Relaxed structures from a DFT study of these cases:
- tetrakis(dimethylamido)molybdenum adsorbed on a full inhibitor layer of bis(dimethylamino)dimethylsilane (bound by SiMe2(NMe2)2 + H* → SiC4H12N* + C2H7N; 1.8 per nm²) on amorphous Al2O3 with 7.2 OH per nm²
- the reaction O-H* + Mo(NMe2)4 → O-Mo(NMe2)3* + HNMe2 (Mo(NMe2)4 = tetrakis(dimethylamido)molybdenum) at a full inhibitor layer of bis(dimethylamino)dimethylsilane (bound by SiMe2(NMe2)2 + H* → SiC4H12N* + C2H7N; 1.8 per nm²) on amorphous Al2O3 with 7.2 OH per nm²
- the reaction O-[C4H12NSi]* + Mo(NMe2)4 → O-Mo(NMe2)3* + [C4H12NSi]NMe2 (Mo(NMe2)4 = tetrakis(dimethylamido)molybdenum) at a full inhibitor layer of bis(dimethylamino)dimethylsilane (bound by SiMe2(NMe2)2 + H* → SiC4H12N* + C2H7N; 1.8 per nm²) on amorphous Al2O3 with 7.2 OH per nm²
- tetrakis(dimethylamido)molybdenum adsorbed on a full inhibitor layer of bis(dimethylamino)dimethylsilane (bound by SiMe2(NMe2)2 + H* → SiC4H12N* + C2H7N; 1.8 per nm²), less one molecule per cell, on amorphous Al2O3 with 7.2 OH per nm²
- the reaction O-H* + Mo(NMe2)4 → O-Mo(NMe2)3* + HNMe2 (Mo(NMe2)4 = tetrakis(dimethylamido)molybdenum) at a full inhibitor layer of bis(dimethylamino)dimethylsilane (bound by SiMe2(NMe2)2 + H* → SiC4H12N* + C2H7N; 1.8 per nm²), less one molecule per cell, on amorphous Al2O3 with 7.2 OH per nm²
- the reaction O-[C4H12NSi]* + Mo(NMe2)4 → O-Mo(NMe2)3* + [C4H12NSi]NMe2 (Mo(NMe2)4 = tetrakis(dimethylamido)molybdenum) at a full inhibitor layer of bis(dimethylamino)dimethylsilane (bound by SiMe2(NMe2)2 + H* → SiC4H12N* + C2H7N; 1.8 per nm²), less one molecule per cell, on amorphous Al2O3 with 7.2 OH per nm²

They can include metastable forms and reference structures, such as a clean host or a free molecule. Learned potentials proposed many of the starting structures, and made any amorphous part.

A slab (Al36C6H31MoN3O61), relaxed in r2SCAN+rVV10 with the first 52 atoms held:
138
Lattice="10.3634 0 0 -0.0736 10.699 0 0 0 30" pbc="T T F"
H 0.559 4.656 6
H 9.607 0.713 6.199
H 5.632 10.403 6.731
O 0.467 5.129 6.829
O 9.748 10.666 6.761
H 9.216 6.821 7.071
O 5.081 10.394 7.52
H 5.85 3.325 7.611
H 1.074 0.032 7.696
O 8.667 6.339 7.703
O 9.895 2.857 7.856
O 7.309 9.059 7.923
O 7.394 1.112 8.008
O 5.21 2.731 8.013
O 2.407 3.369 8.13
Al 9.449 4.684 8.081
Al 1.776 5.05 8.104
O 2.843 6.349 8.106
Al 8.641 10.293 8.097
O 1.708 0.529 8.281
Al 1.059 2.227 8.485
Al 5.694 1.061 8.626
O 7.882 4.029 8.639
O 9.609 8.793 8.656
Al 8.473 2.212 8.85
Al 5.698 9.097 8.78
Al 8.071 7.672 8.858
O 3.776 9.044 9.201
Al 3.864 3.176 9.336
O 0.419 4.942 9.326
O 9.387 0.712 9.424
Al 3.141 7.388 9.432
O 4.031 1.361 9.509
O 6.329 7.542 9.528
Al 2.936 10.63 9.5
O 5.972 10.427 9.972
Al 6.879 4.149 10.114
O 0.801 2.328 10.245
O 5.134 4.168 10.174
Al 10.305 8.272 10.16
O 1.593 7.613 10.329
O 9.011 7.104 10.36
O 7.605 2.534 10.503
O 2.728 4.054 10.619
Al 0.226 0.58 10.739
O 4.096 6.629 10.674
Al 0.954 4.024 10.781
O 1.936 10.629 10.955
O 7.274 5.504 11.122
Al 5.875 6.843 11.183
O 9.971 9.604 11.252
Al 4.009 4.947 11.604
Al 5.884 10.119 11.639
Al 8.893 5.933 11.7
O 10.051 4.541 11.951
Al 8.013 1.817 12.09
Al 1.988 7.263 12.08
O 9.742 1.328 12.213
O 6.367 8.45 12.195
O 4.388 10.541 12.49
O 6.88 0.556 12.579
O 2.479 5.648 12.572
O 5.233 5.973 12.624
O 0.266 7.411 12.654
Al 2.556 10.399 12.688
O 4.513 3.567 12.767
Al 10.1 9.116 12.894
O 2.722 8.535 13.061
O 7.632 3.124 13.183
O 2.307 1.428 13.329
O 8.604 5.914 13.51
O 0.878 10.223 13.534
Al 0.397 1.202 13.713
Al 3.493 2.59 13.833
Al 6.01 3.339 13.783
Al 9.664 4.351 13.807
Al 7.062 8.508 13.877
O 8.812 8.598 13.937
Al 5.368 0.242 14.029
O 0.301 2.911 14.344
Al 2.264 5.362 14.318
Al 5.121 6.151 14.329
Al 9.945 7.028 14.447
O 5.073 1.914 14.497
O 0.54 5.505 14.524
H 1.241 3.25 14.657
O 2.629 3.744 14.803
O 6.487 7.147 14.809
O 6.633 9.996 14.794
O 9.404 0.916 14.931
O 6.037 4.719 14.92
O 3.483 6.587 14.882
Al 2.824 8.345 14.93
O 3.91 9.979 14.879
Al 7.636 5.623 15.096
O 0.958 8.041 15.174
O 8.65 4.126 15.35
Al 8.063 10.633 15.674
H 3.886 10.072 15.847
Al 9.17 2.502 15.872
O 8.847 6.734 15.939
H 0.765 8.328 16.081
H 8.55 7.593 16.319
O 7.623 1.539 16.391
O 2.982 8.647 16.686
O 8.508 9.366 16.763
H 7.057 1.731 17.138
H 1.622 4.78 17.079
O 10.131 2.457 17.295
H 9.332 9.382 17.269
H 0.324 3.199 17.53
H 0.428 5.993 17.577
H 3.907 5.033 17.654
C 1.286 5.413 17.916
N 2.356 6.281 18.377
Mo 2.351 8.199 18.383
H 1.547 0.057 18.471
H 10.176 0.18 18.616
C 3.578 5.511 18.588
H 0.957 4.743 18.727
N 0.523 8.879 18.681
H 4.376 6.161 18.948
C 0.606 10.314 18.979
H 9.761 7.184 19.191
H 3.422 4.71 19.326
H 8.861 8.707 19.291
H 3.986 10.384 19.426
C 9.838 8.236 19.464
N 3.312 8.501 20.051
H 0.707 10.502 20.057
C 4.067 9.716 20.287
H 5.134 9.499 20.444
H 10.049 8.302 20.542
H 2.763 6.723 21.018
C 3.34 7.626 21.213
H 3.706 10.253 21.176
H 4.37 7.336 21.464
H 2.918 8.122 22.098
